Relaxed surfaces of HTiMn (P4/nmm)

Miller indices refer to the conventional cell with roughly a = 2.9 Å, c = 7.5 Å. A slab's termination, or an adsorbate's site, needn't be the most stable one. Unless it was free, the lattice is the bulk crystal's, which may come from another functional.

A (001) slab (4 H, 4 Mn and 4 Ti atoms, net moment 0.9 μB), relaxed in r2SCAN:
12
Lattice="2.9163 0 0 0 2.9163 0 0 0 27.9617" pbc="T T F"
H 2.187 2.187 6.95
Ti 0.729 0.729 7.548
Mn 2.187 2.187 9.431
Mn 0.729 0.729 10.995
Ti 2.187 2.187 12.888
H 0.729 0.729 13.048
H 2.187 2.187 14.914
Ti 0.729 0.729 15.074
Mn 2.187 2.187 16.967
Mn 0.729 0.729 18.53
Ti 2.187 2.187 20.413
H 0.729 0.729 21.012
